Relaxed surfaces of InNbO3 (Fd-3m)

Miller indices refer to the conventional cell with roughly a = 10.6 Å. A slab's termination, or an adsorbate's site, needn't be the most stable one. Unless it was free, the lattice is the bulk crystal's, which may come from another functional.

A (210) slab (20 In, 20 Nb and 60 O atoms), relaxed in r2SCAN with the first 40 atoms held:
100
Lattice="10.5775 0 0 -5.2888 11.826 0 0 0 26.3162" pbc="T T F"
O 0.674 1.774 10.938
O 7.259 1.774 10.938
O 6.611 8.267 11.228
Nb 0 0 11.529
In 5.289 0 11.529
O 1.322 4.429 11.541
In -2.644 5.913 11.529
Nb 2.644 5.913 11.529
O 3.967 7.397 11.517
O -1.322 3.56 11.831
O -1.97 10.052 12.12
O 4.615 10.052 12.12
O 3.967 4.719 12.41
O 9.255 0.881 12.723
In 2.644 2.365 12.712
Nb 7.933 2.365 12.712
O 6.611 3.849 12.7
In 0 8.278 12.712
Nb 5.289 8.278 12.712
O 1.322 0.012 13.013
O 1.97 6.504 13.303
O 5.963 6.504 13.303
O 6.611 1.171 13.593
O 3.967 0.302 13.883
In 0 4.73 13.894
Nb 5.289 4.73 13.894
O -3.967 9.159 13.906
Nb -2.644 10.643 13.894
In 2.644 10.643 13.894
O 3.967 8.29 14.196
O 4.615 2.957 14.486
O 8.607 2.957 14.486
O -1.322 9.449 14.775
In 0 1.183 15.077
Nb 5.289 1.183 15.077
O 3.967 5.612 15.089
In -2.644 7.096 15.077
Nb 2.644 7.096 15.077
O 1.322 8.58 15.065
O 6.611 4.742 15.378
O -0.257 11.72 6.924
O 3.694 3.742 7.136
In 6.919 7.034 7.324
O 8.587 0.464 7.417
O -1.434 6.845 7.605
In 4.414 1.813 7.727
O 1.397 6.062 7.768
In 5.15 10.956 7.893
O 0.608 8.752 8.057
Nb 2.517 4.639 8.255
Nb 0.137 10.552 8.278
O 6.382 2.18 8.405
O -3.368 8.876 8.576
Nb -0.11 6.997 8.772
O 1.393 3.335 8.917
Nb 8.015 1.119 8.968
O 9.144 2.702 9.222
O 1.43 11.329 9.337
O -1.308 10.702 9.429
In 3.194 8.556 9.621
O 3.447 5.199 9.742
O -0.527 5.317 9.736
In 2.72 1.054 9.933
In 6.516 3.811 9.854
O 9.382 0.028 9.982
O -1.22 8.033 10.13
Nb -2.71 9.3 10.201
Nb -0.1 3.558 10.323
O -3.798 11.093 10.336
O 1.553 7.095 10.433
O -3.324 11.362 15.744
O 0.607 11.243 15.771
In 5.385 9.05 16.235
Nb -0.021 9.448 16.234
O 6.671 1.997 16.326
Nb 7.867 3.601 16.254
O 1.551 6.014 16.324
O 1.505 2.93 16.376
O -1.204 4.925 16.484
O 4.031 1.263 16.703
O 3.503 7.808 16.841
In 3.379 4.363 16.92
O -0.597 7.673 16.894
In 2.633 11.758 17.24
Nb 2.816 0.022 17.284
O 9.376 2.311 17.283
Nb -0.112 6 17.628
O -1.429 10.365 17.556
O 1.299 9.545 17.75
Nb 0.549 2.553 17.845
O 7.224 4.043 18.007
O 1.521 0.929 18.426
Nb 2.442 8.172 18.397
In 5.764 2.468 18.618
O 0.639 4.163 18.74
In 7.056 6.147 18.801
O 1.322 6.75 18.996
O -1.27 6.047 19.08
O 3.456 8.787 19.645
In 0.334 5.558 20.768

A (331) slab (20 In, 20 Nb and 60 O atoms), relaxed in r2SCAN with the first 41 atoms held:
100
Lattice="7.4794 0 0 3.7397 16.3011 0 0 0 28.5786" pbc="T T F"
O 5.61 5.349 11.637
O 1.87 2.776 12.243
O 3.282 12.974 12.231
O 7.938 12.974 12.231
O 4.198 7.616 12.553
O 7.021 7.616 12.553
In 3.74 0.858 12.695
In 7.479 0.858 12.695
Nb 5.61 9.008 12.695
In 9.349 9.008 12.695
O 4.198 10.401 12.838
O 7.021 10.401 12.838
O 9.349 15.241 13.147
O 3.282 5.043 13.159
O 7.938 5.043 13.159
O 5.61 12.668 13.754
Nb 1.87 3.861 13.909
In 5.61 3.861 13.909
Nb 3.74 12.011 13.909
Nb 7.479 12.011 13.909
O 9.349 11.355 14.063
O 3.282 2.679 14.658
O 7.938 2.679 14.658
O 5.61 8.781 14.67
O 3.282 13.622 14.979
O 7.938 13.622 14.979
In 3.74 6.864 15.122
In 7.479 6.864 15.122
In 5.61 15.014 15.122
Nb 9.349 15.014 15.122
O 4.198 0.105 15.265
O 7.021 0.105 15.265
O 1.87 4.946 15.574
O 4.198 11.048 15.586
O 7.021 11.048 15.586
O 5.61 2.372 16.181
Nb 3.74 1.716 16.335
Nb 7.479 1.716 16.335
Nb 5.61 9.866 16.335
In 9.349 9.866 16.335
O 1.87 1.06 16.49
In 4.261 3.381 7.242
O 5.165 5.371 7.618
O 5.478 8.414 7.806
O 2.14 3.301 8.295
O 5.663 0.076 8.626
Nb 5.489 6.827 8.651
O 5.664 15.87 8.696
In 4.084 9.704 9.184
Nb 3.778 0.009 9.28
Nb 3.796 16.298 9.285
O 7.094 6.923 9.739
O 9.391 13.496 9.739
O 4.038 7.068 9.814
O 0.433 1.611 9.94
O 3.425 1.592 10.024
In 7.736 9.143 9.951
Nb 1.93 3.243 10.068
O 7.987 4.419 10.424
O 3.321 4.428 10.479
O 5.685 9.298 10.776
O 7.769 15.405 10.812
O 11 15.424 10.831
In 5.485 12.475 11.038
O 1.84 6.683 11.444
Nb 9.34 13.967 11.422
Nb 7.365 5.913 11.487
Nb 3.591 6.07 11.49
O 7.189 8.523 17.032
O 9.183 14.76 17.155
In 5.719 5.255 17.302
Nb 1.962 4.765 17.414
O 4.448 8.764 17.352
In 7.99 12.455 17.364
O 8.053 3.305 17.456
O 3.255 3.326 17.597
O 3.364 6.05 17.706
O 6.216 10.798 18.018
O 4.279 0.95 18.095
O 6.963 1.039 18.226
O 8.173 5.876 18.34
In 5.093 13.633 18.262
Nb 7.538 7.786 18.688
Nb 9.681 15.711 18.687
O 1.953 8.204 18.768
O 5.762 6.841 18.943
In 4.977 2.876 19.049
Nb 3.756 7.619 19.095
O 3.639 14.784 19.271
O 4.24 12.006 19.353
In 6.54 16.251 19.54
In 0.71 2.363 19.648
Nb 5.396 10.65 19.749
O 7.102 8.971 20.01
O 8.512 15.563 20.083
O 4.3 9.118 20.157
O 3.558 6.436 20.449
O 6.437 11.367 21.042
In 5.521 5.71 21.142
In 8.339 10.331 21.498

A (111) slab (16 In, 16 Nb and 48 O atoms), relaxed in r2SCAN with the first 28 atoms held:
80
Lattice="7.4794 0 0 0 12.9548 0 0 0 26.9939" pbc="T T F"
Nb 0 0 11.581
Nb 3.74 0 11.581
Nb 1.87 3.239 11.581
In 5.61 3.239 11.581
Nb 0 6.477 11.581
Nb 3.74 6.477 11.581
In 1.87 9.716 11.581
Nb 5.61 9.716 11.581
O 0.458 1.895 11.97
O 3.282 1.895 11.97
O 5.61 5.927 11.97
O 4.198 8.372 11.97
O 7.021 8.372 11.97
O 1.87 12.404 11.97
O 1.87 3.768 13.497
O 0.458 6.213 13.497
O 3.282 6.213 13.497
O 5.61 10.245 13.497
O 4.198 12.69 13.497
O 7.021 12.69 13.497
In 0 2.159 14.634
In 3.74 2.159 14.634
Nb 1.87 5.398 14.634
In 5.61 5.398 14.634
In 0 8.637 14.634
In 3.74 8.637 14.634
In 1.87 11.875 14.634
Nb 5.61 11.875 14.634
O 1.834 1.12 7.066
O 5.357 8.105 7.169
In 4.406 10.084 7.859
O 5.984 5.353 8.146
In 0.806 4.896 8.495
In 5.502 0.602 8.56
In 4.473 3.847 8.598
Nb 5.648 7.175 8.672
Nb 1.846 1.076 8.792
In 0.018 10.588 8.832
In 1.993 7.891 8.905
O 0.381 0.114 9.542
O 3.397 0.275 9.54
O 4.014 6.775 9.548
O 1.7 2.79 9.557
O 7.363 7.051 9.598
O 5.61 9.114 9.651
O 0.474 4.641 11.019
O 5.626 0.543 11.056
O 3.262 4.577 11.121
O 7.035 11.056 11.095
O 1.902 7.056 11.167
O 4.229 11.101 11.192
O 0.546 4.471 15.604
O 5.455 0.632 15.702
O 3.485 4.496 15.682
O 1.912 6.969 15.671
O 3.996 11.119 15.671
O 6.825 11.139 15.795
O 7.079 2.322 16.956
In 6.441 7.109 17.068
O 3.157 8.993 17.249
O 5.748 4.965 17.276
Nb 3.784 4.367 17.547
Nb 3.687 10.841 17.516
Nb 5.626 1.021 17.562
O 0.308 8.809 17.62
O 1.813 11.327 17.824
O 2.051 3.741 17.942
Nb 0.092 4.075 17.854
O 4.134 12.772 17.935
O 4.563 2.596 17.988
O 0.555 6.119 18.037
O 3.425 6.112 18.126
Nb 2.02 7.556 18.091
O 5.372 10.376 18.203
Nb 7.358 10.68 18.263
O 6.883 12.796 18.288
In 1.781 0.659 18.992
O 7.126 3.565 19.431
O 2.129 8.04 19.713
O 0.137 10.563 19.932

A (311) slab (16 In, 16 Nb and 48 O atoms), relaxed in r2SCAN with the first 31 atoms held:
80
Lattice="7.4794 0 0 -3.7397 12.4032 0 0 0 26.7554" pbc="T T F"
O 5.61 4.223 11.002
Nb 0 0 11.189
Nb 3.74 0 11.189
Nb -1.87 6.202 11.189
In 1.87 6.202 11.189
O -1.87 8.18 11.377
O -0.458 10.563 11.783
O 4.198 10.563 11.783
O 1.87 12.116 11.799
O -0.458 6.052 12.58
O 4.198 6.052 12.58
In 0 3.383 12.784
In 3.74 3.383 12.784
Nb -1.87 9.584 12.784
In 1.87 9.584 12.784
O 0.458 0.713 12.987
O 3.282 0.713 12.987
O 1.87 7.053 13.768
O -0.458 8.606 13.784
O 4.198 8.606 13.784
O -1.87 10.988 14.191
Nb 1.87 0.564 14.378
In 5.61 0.564 14.378
Nb 0 6.765 14.378
Nb 3.74 6.765 14.378
O 1.87 2.543 14.566
O 0.458 4.925 14.972
O 3.282 4.925 14.972
O -1.87 6.478 14.988
O 0.458 0.414 15.77
O 3.282 0.414 15.77
O 1.87 11.167 6.787
O 5.61 5.607 7.236
O 0.218 7.487 7.409
O 3.522 7.487 7.409
O 1.87 5.237 7.935
O 5.61 1.529 7.992
Nb -0.086 5.824 7.973
Nb 3.826 5.824 7.973
Nb 1.87 12.08 8.248
In 1.87 0.374 8.3
O -0.378 3.812 8.681
O 4.118 3.812 8.681
In -0.225 9.023 9.086
In 3.964 9.023 9.086
O 0.301 11.638 9.267
O 3.439 11.638 9.267
Nb 5.61 2.904 9.435
In 1.87 3.327 9.446
O -0.439 6.373 9.756
O 4.179 6.373 9.756
O 4.26 1.722 10.515
O 6.959 1.722 10.515
O 1.87 0.232 10.563
In 5.61 4.132 15.832
In -0.37 9.999 15.875
In 4.11 9.999 15.875
Nb 1.87 3.834 15.957
O 0.505 7.567 16.114
O 3.235 7.567 16.114
O 1.87 10.262 16.369
O 0.497 2.947 16.992
O 3.243 2.947 16.992
O 5.61 1.069 17.144
Nb 1.87 7.402 17.43
O 1.87 5.548 17.581
Nb -0.008 1.033 17.737
Nb 3.748 1.033 17.737
O 1.87 0.445 18.148
Nb 1.87 10.318 18.222
In -1.87 7.886 18.274
O 0.662 8.698 18.436
O 3.078 8.698 18.436
O 0.419 11.537 18.523
O 3.321 11.537 18.523
In -0.158 4.119 19.055
In 3.898 4.119 19.055
In -1.87 10.92 19.222
O -0.224 1.953 19.281
O 3.964 1.953 19.281
